Relaxed crystal structures

ZnGa4Sb4Te (R3m), relaxed in r2SCAN+rVV10:
{"group": "R3m", "cell": {"a": 4.313, "c": 52.921}, "sites": [["Zn", "3a", 0, 0, 0], ["Ga", "3a", 0, 0, 0.1989], ["Ga", "3a", 0, 0, 0.3989], ["Ga", "3a", 0, 0, 0.5987], ["Ga", "3a", 0, 0, 0.7988], ["Sb", "3a", 0, 0, 0.049], ["Sb", "3a", 0, 0, 0.249], ["Sb", "3a", 0, 0, 0.449], ["Sb", "3a", 0, 0, 0.849], ["Te", "3a", 0, 0, 0.6487]]}
